Relaxed structures: Fm-3m Pt(110) on Pnma TiB(001)

5 cells of Pt(110) on 3 of TiB(001), with [1-11] along [1-10]; the film is strained by +4.0% and −2.0% in the plane and −1.1% along its normal. The learned potential PET-MAD placed the film on the substrate, for up to three pairs of terminations. DFT then relaxed up to 6 Å on each side of the interface, with the rest of the substrate held and the rest of the film rigid, and the same atoms of each slab alone.

The interface (B36Pt45Ti36), relaxed in r2SCAN+rVV10:
117
Lattice="3.0472 6.1006 0 -6.0944 6.1006 0 0 0 38.4" pbc="T T F"
Ti -0.763 1.151 6.815
Ti -3.81 7.251 6.815
Ti -0.763 7.251 6.815
B -2.287 2.709 6.947
B 0.76 2.709 6.947
B -2.287 8.81 6.947
Ti -3.809 4.114 7.804
Ti -0.762 4.114 7.804
Ti -3.809 10.215 7.804
B -5.334 5.915 8.061
B -2.287 5.915 8.061
B 0.761 5.915 8.061
B -3.81 6.251 8.915
B -0.763 6.251 8.915
B 2.284 6.251 8.915
Ti 0.76 1.946 9.079
Ti -2.287 8.047 9.079
Ti 0.76 8.047 9.079
Ti -2.286 4.99 10.185
Ti 0.761 4.99 10.185
Ti -2.286 11.091 10.185
B -0.763 3.22 10.316
B -3.81 9.321 10.316
B -0.763 9.321 10.316
B -2.287 2.865 11.222
B 0.76 2.865 11.222
B -2.287 8.966 11.222
Ti -0.762 1.068 11.325
Ti -3.809 7.169 11.325
Ti -0.762 7.169 11.325
Ti -3.809 4.133 12.47
Ti -0.762 4.133 12.47
Ti -3.809 10.234 12.47
B -5.333 5.917 12.571
B -2.285 5.917 12.571
B 0.762 5.917 12.571
B -3.809 6.285 13.482
B -0.762 6.285 13.482
B 2.285 6.285 13.482
Ti 0.762 1.967 13.583
Ti -2.285 8.068 13.583
Ti 0.762 8.068 13.583
Ti -2.285 5.014 14.748
Ti 0.763 5.012 14.745
B -0.761 9.335 14.849
Ti -2.284 11.118 14.755
B -0.76 3.236 14.856
B -3.807 9.34 14.86
Ti -0.763 1.096 15.832
B -2.288 2.862 15.758
B 0.764 2.867 15.759
Ti -3.795 7.205 15.845
Ti -0.766 7.186 15.827
B -2.278 8.967 15.76
Ti -3.794 4.111 17.038
Ti -0.778 4.085 17.063
B -5.319 5.906 17.088
B -2.284 5.909 17.113
B 0.758 5.9 17.054
Ti -3.798 10.179 17.069
B -3.8 6.285 17.943
B -0.76 6.251 17.909
B 2.296 6.257 17.919
Ti 0.771 1.955 18.09
Ti -2.27 8.025 18.182
Ti 0.73 8 18.164
Ti 0.765 5.157 19.234
B -0.723 9.476 19.154
Ti -2.266 11.134 19.306
B -0.79 3.249 19.378
Ti -2.263 5.222 19.427
B -3.807 9.313 19.5
Pt -0.681 1.008 20.03
Pt -4.038 7.172 20.174
Pt -2.498 2.905 20.734
Pt -2.022 8.778 20.714
Pt -0.335 4.252 21.201
Pt -3.835 10.604 21.305
Pt -4.078 4.959 21.81
Pt -1.761 6.278 21.862
Pt 0.413 1.977 22.243
Pt 0.835 6.772 22.259
Pt -1.206 8.434 23.321
Pt -1.756 3.276 23.485
Pt -3.615 7.07 23.508
Pt 0.708 4.444 23.634
Pt -2.973 11.831 23.553
Pt -1.472 5.805 24.742
Pt -3.843 4.524 24.806
Pt -3.21 9.402 24.835
Pt 0.406 2.071 24.93
Pt 0.972 6.962 24.91
Pt -1.728 3.298 26.254
Pt 0.71 4.518 26.254
Pt -3.556 6.958 26.254
Pt -1.118 8.178 26.254
Pt -2.947 11.839 26.254
Pt 0.407 2.08 27.6
Pt -3.859 4.52 27.6
Pt -1.421 5.74 27.6
Pt 1.017 6.961 27.6
Pt -3.249 9.401 27.6
Pt -1.723 3.301 28.947
Pt 0.714 4.521 28.947
Pt -3.552 6.962 28.947
Pt -1.114 8.182 28.947
Pt -2.942 11.842 28.947
Pt 0.412 2.079 30.468
Pt -3.854 4.519 30.468
Pt -1.416 5.739 30.468
Pt 1.022 6.959 30.468
Pt -3.245 9.399 30.468
Pt -1.72 3.298 31.577
Pt 0.717 4.519 31.577
Pt -3.549 6.959 31.577
Pt -1.111 8.179 31.577
Pt -2.939 11.839 31.577

The strained slab of Fm-3m Pt(110) alone (Pt45), relaxed in r2SCAN+rVV10:
45
Lattice="3.0472 6.1006 0 -6.0944 6.1006 0 0 0 24" pbc="T T F"
Pt -1.738 3.326 6.695
Pt 0.7 4.546 6.694
Pt -3.566 6.986 6.695
Pt -1.128 8.207 6.694
Pt -2.957 11.867 6.694
Pt 0.404 2.109 7.789
Pt -3.862 4.55 7.789
Pt -1.424 5.77 7.79
Pt 1.014 6.989 7.788
Pt -3.252 9.43 7.789
Pt -1.683 3.349 9.327
Pt 0.754 4.57 9.327
Pt -3.511 7.01 9.327
Pt -1.074 8.23 9.327
Pt -2.902 11.89 9.327
Pt 0.463 2.135 10.627
Pt -3.803 4.575 10.628
Pt -1.365 5.796 10.628
Pt 1.073 7.016 10.627
Pt -3.193 9.456 10.628
Pt -1.669 3.356 12.014
Pt 0.769 4.576 12.014
Pt -3.497 7.016 12.014
Pt -1.059 8.236 12.014
Pt -2.888 11.897 12.014
Pt 0.467 2.138 13.36
Pt -3.8 4.578 13.36
Pt -1.362 5.798 13.36
Pt 1.076 7.019 13.36
Pt -3.19 9.459 13.36
Pt -1.664 3.359 14.707
Pt 0.774 4.579 14.707
Pt -3.492 7.019 14.707
Pt -1.055 8.24 14.707
Pt -2.883 11.9 14.707
Pt 0.471 2.137 16.228
Pt -3.795 4.577 16.228
Pt -1.357 5.797 16.228
Pt 1.081 7.017 16.228
Pt -3.185 9.457 16.228
Pt -1.661 3.356 17.338
Pt 0.777 4.577 17.338
Pt -3.49 7.017 17.338
Pt -1.052 8.237 17.338
Pt -2.88 11.897 17.338

The interface (B36Pt45Ti36), relaxed in r2SCAN+rVV10:
117
Lattice="3.0472 6.1006 0 -6.0944 6.1006 0 0 0 38.4" pbc="T T F"
Ti -3.811 4.271 6.779
Ti -0.764 4.271 6.779
Ti -3.812 10.371 6.779
B -5.334 5.835 7.057
B -2.286 5.835 7.057
B 0.761 5.835 7.057
B -3.81 6.303 7.731
B -0.763 6.303 7.731
B 2.284 6.303 7.731
Ti 0.761 1.95 7.889
Ti -2.286 8.051 7.889
Ti 0.761 8.051 7.889
Ti -2.288 4.994 9.106
Ti 0.76 4.994 9.106
Ti -2.288 11.095 9.106
B -0.763 3.222 9.151
B -3.81 9.323 9.151
B -0.763 9.323 9.151
B -2.287 2.857 10.059
B 0.76 2.857 10.059
B -2.287 8.957 10.059
Ti -0.762 1.078 10.171
Ti -3.809 7.179 10.171
Ti -0.762 7.179 10.171
Ti -3.808 4.133 11.336
Ti -0.761 4.133 11.336
Ti -3.809 10.234 11.336
B -5.332 5.918 11.443
B -2.285 5.918 11.443
B 0.762 5.918 11.443
B -3.809 6.285 12.342
B -0.762 6.285 12.342
B 2.285 6.285 12.342
Ti 0.762 1.967 12.444
Ti -2.285 8.068 12.444
Ti 0.762 8.068 12.444
Ti -2.285 5.018 13.607
Ti 0.762 5.018 13.607
Ti -2.285 11.118 13.607
B -0.762 3.234 13.708
B -3.809 9.335 13.708
B -0.762 9.335 13.708
B -2.284 2.868 14.611
B 0.766 2.867 14.614
B -2.288 8.963 14.612
Ti -0.76 1.094 14.729
Ti -3.816 7.181 14.721
Ti -0.756 7.19 14.724
Ti -3.826 4.131 15.874
Ti -0.748 4.136 15.879
Ti -3.804 10.23 15.882
B -5.338 5.912 16.003
B -2.289 5.899 15.967
B 0.768 5.922 15.979
B -3.83 6.258 16.897
B -0.745 6.272 16.886
B 2.287 6.276 16.874
Ti 0.754 1.965 17.006
Ti -2.286 8.013 16.973
Ti 0.788 8.063 16.986
Ti -2.295 5.028 18.089
Ti 0.789 5.034 18.141
B -0.769 9.253 18.111
B -0.741 3.28 18.203
B -3.772 9.322 18.156
Ti -2.344 11.122 18.215
B -2.32 2.889 19.002
B -2.27 8.894 19.044
B 0.845 2.937 19.061
Ti -3.827 7.188 19.223
Ti -0.737 1.393 19.499
Ti -0.648 7.169 19.457
Pt -3.867 3.996 20.127
Pt -1.081 4.305 20.295
Pt 1.372 5.372 20.589
Pt -5.28 6.11 20.953
Pt -2.438 7.869 21.068
Pt 1.095 2.705 21.168
Pt -1.299 1.588 22.011
Pt -0.607 6.358 22.124
Pt -3.035 5.25 22.259
Pt -2.579 10.08 22.384
Pt -0.889 3.892 23.388
Pt 1.45 5.201 23.513
Pt -0.299 8.838 23.468
Pt -5.221 6.455 23.601
Pt -2.775 7.645 23.636
Pt 1.175 2.781 24.802
Pt -1.245 1.561 24.87
Pt -3.042 5.171 24.932
Pt -0.604 6.391 24.895
Pt -2.464 10.07 24.986
Pt -0.926 3.978 26.294
Pt 1.512 5.198 26.294
Pt -5.192 6.418 26.294
Pt -2.754 7.638 26.294
Pt -0.316 8.858 26.294
Pt -1.228 1.54 27.639
Pt 1.21 2.76 27.639
Pt -3.056 5.2 27.639
Pt -0.618 6.42 27.639
Pt -2.447 10.081 27.639
Pt -0.921 3.981 28.987
Pt 1.517 5.201 28.987
Pt -5.187 6.421 28.987
Pt -2.749 7.642 28.987
Pt -0.311 8.862 28.987
Pt -1.223 1.538 30.508
Pt 1.214 2.759 30.508
Pt -3.052 5.199 30.508
Pt -0.614 6.419 30.508
Pt -2.442 10.079 30.508
Pt -0.918 3.978 31.617
Pt 1.52 5.199 31.617
Pt -5.184 6.419 31.617
Pt -2.746 7.639 31.617
Pt -0.308 8.859 31.617

The interface (B36Pt45Ti36), relaxed in r2SCAN+rVV10:
117
Lattice="3.0472 6.1006 0 -6.0944 6.1006 0 0 0 38.4" pbc="T T F"
Ti -0.767 1.105 6.71
Ti -3.814 7.205 6.71
Ti -0.767 7.205 6.71
Ti -3.812 4.132 7.718
Ti -0.765 4.132 7.718
Ti -3.812 10.232 7.718
B -5.337 5.927 7.818
B -2.29 5.927 7.818
B 0.757 5.927 7.818
Ti 0.761 1.974 8.843
B -3.811 6.251 8.753
B -0.764 6.251 8.753
B 2.283 6.251 8.753
Ti -2.287 8.075 8.843
Ti 0.761 8.075 8.843
Ti -2.287 4.988 9.976
Ti 0.76 4.988 9.976
Ti -2.287 11.088 9.976
B -0.763 3.222 10.127
B -3.811 9.322 10.127
B -0.763 9.322 10.127
B -2.288 2.857 11.029
B 0.76 2.857 11.029
B -2.288 8.958 11.029
Ti -0.762 1.068 11.118
Ti -3.81 7.168 11.118
Ti -0.762 7.168 11.118
Ti -3.809 4.133 12.269
Ti -0.762 4.133 12.269
Ti -3.809 10.234 12.269
B -5.333 5.917 12.37
B -2.285 5.917 12.37
B 0.762 5.917 12.37
B -3.809 6.285 13.281
B -0.762 6.285 13.281
B 2.285 6.285 13.281
Ti 0.762 1.967 13.382
Ti -2.285 8.068 13.382
Ti 0.762 8.068 13.382
Ti -2.29 5.013 14.55
Ti 0.762 5.013 14.547
B -0.763 3.233 14.646
B -3.81 9.332 14.64
B -0.762 9.334 14.647
Ti -2.285 11.115 14.553
B -2.29 2.856 15.548
B 0.764 2.859 15.542
B -2.285 8.956 15.547
Ti -0.758 1.087 15.643
Ti -3.807 7.184 15.643
Ti -0.767 7.184 15.639
Ti -3.827 4.081 16.844
Ti -0.776 4.097 16.827
Ti -3.786 10.193 16.82
B -5.329 5.894 16.927
B -2.3 5.897 16.91
B 0.766 5.907 16.891
B -3.824 6.237 17.771
B -0.773 6.238 17.756
B 2.309 6.238 17.758
Ti 0.79 1.981 17.875
Ti -2.28 8.041 17.929
Ti 0.752 8.048 17.912
Ti 0.763 4.96 19.026
B -0.768 3.234 19.094
Ti -2.381 5.008 19.093
B -3.811 9.315 19.077
B -0.749 9.271 19.204
Ti -2.299 11.059 19.236
Pt -0.671 1.079 19.821
Pt -0.777 7.046 19.932
B -2.276 2.88 20.137
B 0.761 2.889 20.057
Pt -3.8 7.217 20.051
B -2.298 8.953 20.087
Pt -0.974 4.377 21.054
Pt 1.686 5.263 21.358
Pt -3.499 5.323 21.949
Pt -2.513 9.747 21.932
Pt -1.835 1.914 22.034
Pt 0.942 2.565 22.099
Pt -1.023 6.548 22.501
Pt -5.657 6.324 23.389
Pt -3.201 7.618 23.619
Pt -1.416 4.043 23.712
Pt -0.748 8.92 23.654
Pt 0.994 5.165 23.785
Pt 0.755 2.678 24.917
Pt -3.595 5.225 24.938
Pt 1.378 7.626 24.903
Pt -2.944 10.093 24.896
Pt -1.127 6.44 25.104
Pt -1.425 3.974 26.385
Pt 1.012 5.194 26.385
Pt -5.691 6.414 26.385
Pt -3.254 7.634 26.385
Pt -0.816 8.855 26.385
Pt 0.71 2.756 27.731
Pt -3.556 5.197 27.731
Pt -1.118 6.417 27.731
Pt 1.319 7.637 27.731
Pt -2.947 10.077 27.731
Pt -1.421 3.977 29.078
Pt 1.017 5.198 29.078
Pt -5.687 6.418 29.078
Pt -3.249 7.638 29.078
Pt -0.811 8.858 29.078
Pt 0.715 2.755 30.599
Pt -3.552 5.195 30.599
Pt -1.114 6.415 30.599
Pt 1.324 7.635 30.599
Pt -2.942 10.076 30.599
Pt -1.418 3.975 31.709
Pt 1.02 5.195 31.709
Pt -5.684 6.415 31.709
Pt -3.246 7.635 31.709
Pt -0.808 8.855 31.709
